Relaxed structures: Fm-3m ThSe(100) on Fd-3m C(111)

3 cells of ThSe(100) on 10 of C(111), with [011] along [1-21]; the film is strained by +4.0% and +0.1% in the plane and −0.5% along its normal. The learned potential PET-MAD placed the film on the substrate, for up to three pairs of terminations. DFT then relaxed up to 6 Å on each side of the interface, with the rest of the substrate held and the rest of the film rigid, and the same atoms of each slab alone.

The interface (140 C, 10 H, 12 Se and 12 Th atoms), relaxed in r2SCAN+rVV10:
174
Lattice="0 4.3586 0 -12.5823 0 0 0 0 40.32" pbc="T T F"
H -11.322 0.726 7.194
H -8.806 0.726 7.194
H -6.29 0.726 7.194
H -3.773 0.726 7.194
H -1.257 0.726 7.194
H -12.581 2.905 7.194
H -10.064 2.905 7.194
H -7.548 2.905 7.194
H -5.031 2.905 7.194
H -2.515 2.905 7.194
C -11.324 0.726 8.294
C -8.807 0.726 8.294
C -6.291 0.726 8.294
C -3.774 0.726 8.294
C -1.258 0.726 8.294
C -10.065 2.905 8.294
C -7.549 2.905 8.294
C -5.032 2.905 8.294
C -2.516 2.905 8.294
C 0 2.905 8.294
C -10.065 1.452 8.778
C -7.549 1.452 8.778
C -5.032 1.452 8.778
C -2.516 1.452 8.778
C 0.001 1.452 8.778
C -11.323 3.631 8.778
C -8.807 3.631 8.778
C -6.29 3.631 8.778
C -3.774 3.631 8.778
C -1.258 3.631 8.778
C -10.066 1.452 10.32
C -7.549 1.452 10.32
C -5.033 1.452 10.32
C -2.516 1.452 10.32
C 0 1.452 10.32
C -11.324 3.632 10.32
C -8.807 3.632 10.32
C -6.291 3.632 10.32
C -3.775 3.632 10.32
C -1.258 3.632 10.32
C -10.066 0 10.833
C -7.549 0 10.833
C -5.033 0 10.833
C -2.516 0 10.833
C 0 0 10.833
C -11.324 2.179 10.833
C -8.807 2.179 10.833
C -6.291 2.179 10.833
C -3.774 2.179 10.833
C -1.258 2.179 10.833
C -10.066 0 12.37
C -7.549 0 12.37
C -5.033 0 12.37
C -2.517 0 12.37
C 0 0 12.37
C -11.324 2.179 12.37
C -8.808 2.179 12.37
C -6.291 2.179 12.37
C -3.775 2.179 12.37
C -1.258 2.179 12.37
C -11.324 0.726 12.884
C -8.808 0.726 12.884
C -6.291 0.726 12.884
C -3.775 0.726 12.884
C -1.258 0.726 12.884
C -10.066 2.906 12.884
C -7.549 2.906 12.884
C -5.033 2.906 12.884
C -2.517 2.906 12.884
C 0 2.906 12.884
C -11.324 0.726 14.425
C -8.808 0.726 14.425
C -6.291 0.726 14.425
C -3.775 0.726 14.425
C -1.258 0.726 14.425
C -10.066 2.906 14.425
C -7.549 2.906 14.425
C -5.033 2.906 14.425
C -2.517 2.906 14.425
C 0 2.906 14.425
C -10.066 1.453 14.939
C -7.549 1.453 14.939
C -5.033 1.453 14.939
C -2.517 1.453 14.939
C 0 1.453 14.939
C -11.324 3.632 14.939
C -8.808 3.632 14.939
C -6.291 3.632 14.939
C -3.775 3.632 14.939
C -1.258 3.632 14.939
C -10.066 1.453 16.48
C -7.549 1.453 16.48
C -5.033 1.453 16.48
C -2.517 1.453 16.48
C 0 1.453 16.48
C -11.324 3.632 16.48
C -8.808 3.632 16.48
C -6.291 3.632 16.48
C -3.775 3.632 16.48
C -1.258 3.632 16.48
C -10.066 0 16.993
C -7.549 0 16.993
C -5.033 0 16.993
C -2.517 0 16.993
C 0 0 16.993
C -11.324 2.179 16.993
C -8.808 2.179 16.993
C -6.291 2.179 16.993
C -3.775 2.179 16.993
C -1.258 2.179 16.993
C -5.033 0.005 18.538
C 0 0 18.539
C -11.324 2.181 18.547
C -8.803 2.18 18.549
C -6.294 2.183 18.545
C -3.772 2.182 18.545
C -1.26 2.181 18.549
C -10.066 4.357 18.539
C -7.549 4.353 18.541
C -2.516 4.354 18.542
C -11.324 0.723 19.025
C -8.804 0.723 19.037
C -6.295 0.728 19.035
C -3.771 0.728 19.035
C -1.261 0.724 19.038
C -12.58 2.91 19.033
C -10.066 2.908 19.033
C -5.033 2.912 19.028
C -7.549 2.905 19.067
C -2.517 2.904 19.066
C -8.805 0.721 20.579
C -6.305 0.728 20.607
C -3.761 0.733 20.609
C -1.261 0.72 20.579
C -5.032 2.92 20.617
C -11.323 0.72 20.65
C -12.581 2.899 20.671
C -10.068 2.9 20.67
C -7.553 2.899 20.686
C -2.515 2.901 20.685
C -11.324 3.626 20.941
C -5.034 1.483 21.032
C -10.067 1.447 21.081
C -7.559 1.431 21.128
C -2.506 1.433 21.128
C 0.001 1.445 21.081
C -8.813 3.63 21.132
C -6.285 3.638 21.078
C -3.781 3.643 21.078
C -1.254 3.628 21.133
Th -5.042 0.193 23.001
Th -9.085 0.703 23.156
Th -0.995 0.712 23.157
Se -11.33 2.813 23.904
Se -7.09 2.71 24.094
Se -2.992 2.712 24.093
Se -9.242 0.593 26.685
Se -0.84 0.594 26.681
Se -5.04 0.578 26.773
Th -11.333 2.784 26.866
Th -7.155 2.778 26.941
Th -2.927 2.779 26.94
Se -11.313 2.34 29.714
Se -7.119 2.34 29.714
Se -2.925 2.34 29.714
Th -9.217 0.151 29.964
Th -5.023 0.151 29.964
Th -0.829 0.151 29.964
Th -11.303 1.949 32.513
Th -7.109 1.949 32.513
Th -2.915 1.949 32.513
Se -9.206 4.138 33.028
Se -5.012 4.138 33.028
Se -0.818 4.138 33.028

The slab of Fd-3m C(111) alone (140 C and 10 H atoms), relaxed in r2SCAN+rVV10:
150
Lattice="0 4.3586 0 -12.5823 0 0 0 0 28" pbc="T T F"
H -11.322 0.726 7.017
H -8.806 0.726 7.017
H -6.29 0.726 7.017
H -3.773 0.726 7.017
H -1.257 0.726 7.017
H -12.581 2.905 7.017
H -10.064 2.905 7.017
H -7.548 2.905 7.017
H -5.031 2.905 7.017
H -2.515 2.905 7.017
C -11.324 0.726 8.117
C -8.807 0.726 8.117
C -6.291 0.726 8.117
C -3.774 0.726 8.117
C -1.258 0.726 8.117
C -10.065 2.905 8.117
C -7.549 2.905 8.117
C -5.032 2.905 8.117
C -2.516 2.905 8.117
C 0 2.905 8.117
C -10.065 1.452 8.601
C -7.549 1.452 8.601
C -5.032 1.452 8.601
C -2.516 1.452 8.601
C 0.001 1.452 8.601
C -11.323 3.631 8.601
C -8.807 3.631 8.601
C -6.29 3.631 8.601
C -3.774 3.631 8.601
C -1.258 3.631 8.601
C -10.066 1.452 10.143
C -7.549 1.452 10.143
C -5.033 1.452 10.143
C -2.516 1.452 10.143
C 0 1.452 10.143
C -11.324 3.632 10.143
C -8.807 3.632 10.143
C -6.291 3.632 10.143
C -3.775 3.632 10.143
C -1.258 3.632 10.143
C -10.066 0 10.656
C -7.549 0 10.656
C -5.033 0 10.656
C -2.516 0 10.656
C 0 0 10.656
C -11.324 2.179 10.656
C -8.807 2.179 10.656
C -6.291 2.179 10.656
C -3.774 2.179 10.656
C -1.258 2.179 10.656
C -10.066 0 12.193
C -7.549 0 12.193
C -5.033 0 12.193
C -2.517 0 12.193
C 0 0 12.193
C -11.324 2.179 12.193
C -8.808 2.179 12.193
C -6.291 2.179 12.193
C -3.775 2.179 12.193
C -1.258 2.179 12.193
C -11.324 0.726 12.707
C -8.808 0.726 12.707
C -6.291 0.726 12.707
C -3.775 0.726 12.707
C -1.258 0.726 12.707
C -10.066 2.906 12.707
C -7.549 2.906 12.707
C -5.033 2.906 12.707
C -2.517 2.906 12.707
C 0 2.906 12.707
C -11.324 0.726 14.248
C -8.808 0.726 14.248
C -6.291 0.726 14.248
C -3.775 0.726 14.248
C -1.258 0.726 14.248
C -10.066 2.906 14.248
C -7.549 2.906 14.248
C -5.033 2.906 14.248
C -2.517 2.906 14.248
C 0 2.906 14.248
C -10.066 1.453 14.762
C -7.549 1.453 14.762
C -5.033 1.453 14.762
C -2.517 1.453 14.762
C 0 1.453 14.762
C -11.324 3.632 14.762
C -8.808 3.632 14.762
C -6.291 3.632 14.762
C -3.775 3.632 14.762
C -1.258 3.632 14.762
C -10.066 1.453 16.303
C -7.549 1.453 16.303
C -5.033 1.453 16.303
C -2.517 1.453 16.303
C 0 1.453 16.303
C -11.324 3.632 16.303
C -8.808 3.632 16.303
C -6.291 3.632 16.303
C -3.775 3.632 16.303
C -1.258 3.632 16.303
C -10.066 0 16.816
C -7.549 0 16.816
C -5.033 0 16.816
C -2.517 0 16.816
C 0 0 16.816
C -11.324 2.179 16.816
C -8.808 2.179 16.816
C -6.291 2.179 16.816
C -3.775 2.179 16.816
C -1.258 2.179 16.816
C -0.004 0.002 18.372
C -11.327 2.179 18.373
C -8.811 2.175 18.373
C -6.296 2.176 18.373
C -3.779 2.176 18.374
C -1.261 2.179 18.372
C -10.071 4.357 18.374
C -7.554 4.357 18.371
C -5.04 4.356 18.374
C -2.52 4.357 18.374
C -11.328 0.727 18.856
C -8.812 0.723 18.856
C -6.298 0.723 18.854
C -3.781 0.722 18.853
C -1.262 0.726 18.854
C -10.068 2.904 18.855
C -7.554 2.903 18.853
C -5.038 2.902 18.854
C -2.52 2.903 18.853
C -0.003 2.907 18.852
C -11.316 0.714 20.544
C -8.799 0.714 20.546
C -3.766 0.716 20.544
C -1.251 0.716 20.54
C -12.576 2.893 20.54
C -10.059 2.893 20.545
C -7.54 2.894 20.547
C -5.026 2.897 20.544
C -2.509 2.896 20.541
C -6.282 0.717 20.55
C -12.574 1.439 20.809
C -10.059 1.439 20.81
C -7.541 1.441 20.812
C -5.024 1.444 20.81
C -2.508 1.444 20.807
C -11.318 3.619 20.809
C -8.8 3.619 20.81
C -6.282 3.621 20.81
C -3.767 3.619 20.808
C -1.252 3.621 20.808

The strained slab of Fm-3m ThSe(100) alone (12 Se and 12 Th atoms), relaxed in r2SCAN+rVV10:
24
Lattice="0 4.3586 0 -12.5823 0 0 0 0 23.04" pbc="T T F"
Se -11.229 2.079 6.834
Se -7.035 2.08 6.834
Se -2.84 2.08 6.834
Th -9.133 4.257 7.381
Th -4.937 4.257 7.381
Th -0.743 4.257 7.38
Th -11.225 2.196 9.93
Th -7.031 2.196 9.929
Th -2.837 2.196 9.929
Se -9.127 0.028 10.246
Se -4.934 0.028 10.246
Se -0.74 0.028 10.246
Se -11.222 2.173 12.945
Se -7.028 2.173 12.945
Se -2.834 2.173 12.945
Th -9.126 4.343 13.195
Th -4.932 4.343 13.195
Th -0.738 4.343 13.195
Th -11.213 1.782 15.743
Th -7.019 1.782 15.743
Th -2.825 1.782 15.743
Se -9.115 3.972 16.259
Se -4.921 3.972 16.259
Se -0.727 3.972 16.259
